Relaxed point defects in Ga4SnSb2Te (I-42m)

Each is one defect in a periodic cell, named by the atoms that it adds and removes. Nearby atoms may have rearranged, and its site needn't be the most stable one. Unless it was free, the lattice is the bulk crystal's, which may come from another functional.

One Sb vacancy (Ga24Sb11Sn6Te6, charge -4, atomic moments summing to 0.6 μB), loosely relaxed in r2SCAN:
47
Lattice="3.0806 -9.2417 -6.1911 3.0806 9.2417 -6.1911 9.2417 -3.0806 6.1911" pbc="T T T"
Sb 6.177 -3.057 -9.302
Ga 4.968 1.786 -8.062
Ga 7.819 -1.559 -7.77
Ga 4.631 -4.556 -7.724
Sn 3.252 3.035 -6.339
Te 6.139 -6.219 -6.203
Sn 9.264 -3.101 -6.201
Te 6.172 -0.03 -6.176
Sn 3.071 -3.197 -6.081
Sn 3.149 -9.004 -5.96
Ga 7.744 -4.611 -4.676
Ga 7.832 1.594 -4.71
Ga 4.576 4.61 -4.674
Ga 13.907 -4.513 -4.634
Ga 4.648 -1.681 -4.602
Ga 10.787 -1.628 -4.643
Ga 3.574 -7.172 -3.841
Sb 5.92 -9.05 -3.193
Sb 6.208 3.095 -3.167
Sb 9.244 -6.213 -3.107
Sb 3.135 -0.028 -3.088
Sb 9.276 -0.013 -3.117
Sb 6.125 -3.251 -3.041
Sb 12.355 -3.059 -3.016
Ga 4.151 -5.117 -2.049
Ga 7.574 -7.712 -1.574
Ga 7.618 -1.539 -1.617
Ga 10.933 1.496 -1.615
Ga 4.706 1.552 -1.584
Ga 7.677 4.69 -1.606
Ga 10.85 -10.854 -1.526
Ga 10.888 -4.762 -1.544
Ga 1.448 -1.376 -1.428
Sn 6.041 -6.06 -0.205
Te 9.27 -9.207 0.005
Te 3.112 -3.068 -0.038
Te 9.266 -3.098 -0.016
Sn 6.151 -0.016 -0.022
Te 9.266 3.055 -0.034
Ga 7.602 -4.748 1.512
Ga 10.956 -1.484 1.508
Ga 4.532 -1.386 1.59
Ga 7.672 1.439 1.559
Ga 11.288 -8.026 1.947
Sb 6.171 -3.028 3.05
Sb 9.378 -6.147 3.077
Sb 9.315 -0.015 3.079

One interstitial Sn atom (Ga24Sb12Sn7Te6, charge +4), relaxed in r2SCAN:
49
Lattice="3.0806 -9.2417 -6.1911 3.0806 9.2417 -6.1911 9.2417 -3.0806 6.1911" pbc="T T T"
Sb 6.252 -3.098 -9.34
Ga 4.649 -4.538 -7.774
Ga 7.761 -1.577 -7.749
Ga 4.636 1.635 -7.715
Te 6.16 -6.191 -6.185
Sn 3.207 -3.053 -6.211
Sn 9.201 -3.133 -6.236
Te 6.192 -0.004 -6.222
Sn 9.18 3.157 -6.128
Te 6.111 6.27 -6.099
Sn 14.64 -2.096 -5.048
Ga 13.781 -4.845 -4.662
Ga 10.668 -1.625 -4.697
Ga 7.732 -4.58 -4.634
Ga 4.646 -1.58 -4.609
Ga 7.753 1.56 -4.631
Ga 4.6 4.502 -4.638
Ga 4.831 -7.538 -4.276
Sb 9.291 -6.129 -3.168
Sb 12.397 -3.041 -3.206
Sb 9.276 -0.016 -3.151
Sb 6.23 -3.037 -3.093
Sb 3.169 0.067 -3.14
Sb 6.166 3.025 -3.111
Sb 6.283 -9.26 -2.991
Sb 9.362 6.047 -3.016
Sb 3.197 -5.968 -2.886
Ga 1.732 -1.713 -1.905
Ga 10.705 -10.57 -1.582
Ga 7.627 -7.419 -1.577
Ga 7.741 -1.488 -1.594
Ga 10.871 1.404 -1.62
Ga 7.602 4.618 -1.574
Ga 10.859 -4.739 -1.543
Ga 4.71 1.463 -1.506
Ga 4.739 -4.413 -1.412
Sn 11.624 5.333 -1
Te 9.15 2.9 -0.089
Te 9.129 -9.128 -0.014
Te 9.285 -3.106 -0.029
Sn 6.246 -0.049 -0.017
Sn 12.311 -0.012 0.006
Ga 10.986 -7.756 1.453
Ga 7.769 -4.749 1.539
Ga 10.832 -1.534 1.537
Ga 4.765 -1.441 1.598
Ga 7.647 1.386 1.629
Sb 9.341 -6.349 2.963
Sb 9.339 0.007 3.107

One interstitial Ga atom (Ga25Sb12Sn6Te6, charge +3), relaxed in r2SCAN:
49
Lattice="3.0806 -9.2417 -6.1911 3.0806 9.2417 -6.1911 9.2417 -3.0806 6.1911" pbc="T T T"
Sb 6.196 -3.055 -9.272
Sb 9.155 0.067 -9.287
Ga 4.739 -4.558 -7.667
Ga 7.757 -1.554 -7.727
Ga 4.577 1.615 -7.726
Sn 3.106 -3.143 -6.164
Sn 15.385 -3.071 -6.181
Sn 9.242 -3.02 -6.163
Te 6.149 0.015 -6.179
Te 12.268 0.056 -6.172
Sn 3.101 3.134 -6.2
Sn 9.165 3.076 -6.222
Te 6.111 6.162 -6.196
Te 6.231 -6.207 -6.141
Ga 4.49 -7.694 -4.62
Ga 13.929 -4.557 -4.584
Ga 7.751 -4.504 -4.595
Ga 4.566 -1.594 -4.636
Ga 10.729 -1.575 -4.584
Ga 7.741 1.576 -4.614
Ga 4.558 4.575 -4.587
Sb 3.036 -6.115 -3.094
Sb 9.2 -6.134 -3.087
Sb 6.121 -3.066 -3.074
Sb 12.361 -3.037 -3.094
Sb 3.026 -0.047 -3.086
Sb 9.252 0.038 -3.082
Sb 6.183 3.088 -3.099
Sb 12.28 3.111 -3.085
Sb 9.124 6.181 -3.049
Ga 11.004 -4.813 -1.709
Ga 4.614 1.524 -1.669
Ga 7.604 -7.619 -1.572
Ga 4.618 -4.645 -1.573
Ga 7.699 -1.532 -1.604
Ga 10.772 -10.776 -1.502
Ga 1.435 -1.509 -1.548
Ga 10.826 1.503 -1.548
Ga 7.579 4.596 -1.428
Te 9.351 -3.192 -0.094
Sn 6.115 -0.004 0.013
Te 9.261 3.091 0.03
Ga 7.601 -4.709 1.525
Ga 7.726 -1.562 1.52
Ga 10.88 -1.466 1.543
Ga 10.773 -7.617 1.571
Ga 4.52 -1.46 1.584
Ga 7.602 1.581 1.572
Sb 9.227 0.098 3.153

One interstitial Ga atom (Ga25Sb12Sn6Te6, charge +2, atomic moments summing to 0.6 μB), relaxed in r2SCAN:
49
Lattice="3.0806 -9.2417 -6.1911 3.0806 9.2417 -6.1911 9.2417 -3.0806 6.1911" pbc="T T T"
Sn 6.161 0.01 -12.364
Sb 6.184 -3.044 -9.287
Sb 6.133 3.108 -9.279
Ga 4.684 -4.51 -7.68
Ga 7.762 -1.555 -7.745
Ga 4.568 1.61 -7.733
Te 6.186 -6.174 -6.168
Sn 3.082 -3.107 -6.164
Sn 9.222 -3.033 -6.163
Te 6.149 0.01 -6.183
Te 12.286 0.041 -6.162
Sn 3.091 3.118 -6.196
Sn 9.189 3.082 -6.207
Te 6.122 6.162 -6.194
Ga 4.525 -7.713 -4.607
Ga 7.748 -4.536 -4.603
Ga 13.917 -4.548 -4.603
Ga 4.567 -1.592 -4.628
Ga 10.721 -1.581 -4.596
Ga 7.741 1.583 -4.617
Ga 4.55 4.582 -4.604
Sb 6.122 -9.174 -3.081
Sb 9.221 -6.149 -3.104
Sb 6.129 -3.079 -3.088
Sb 12.348 -3.045 -3.103
Sb 3.045 -0.038 -3.089
Sb 9.242 0.024 -3.085
Sb 6.159 3.087 -3.112
Sb 12.302 3.097 -3.078
Sb 9.145 6.152 -3.026
Ga 10.963 -4.775 -1.68
Ga 4.595 1.547 -1.651
Ga 7.639 -7.612 -1.552
Ga 4.635 -4.658 -1.562
Ga 7.66 -1.513 -1.603
Ga 10.827 1.497 -1.554
Ga 10.799 -10.8 -1.488
Ga 1.45 -1.49 -1.546
Ga 7.557 4.602 -1.451
Te 9.32 -3.174 -0.072
Sn 6.087 0.029 -0.04
Te 9.25 3.092 0.017
Ga 7.687 -1.534 1.509
Ga 10.801 -7.631 1.588
Ga 7.604 -4.718 1.572
Ga 4.563 -1.47 1.587
Ga 10.877 -1.471 1.565
Ga 7.625 1.543 1.558
Sb 9.255 0.075 3.157
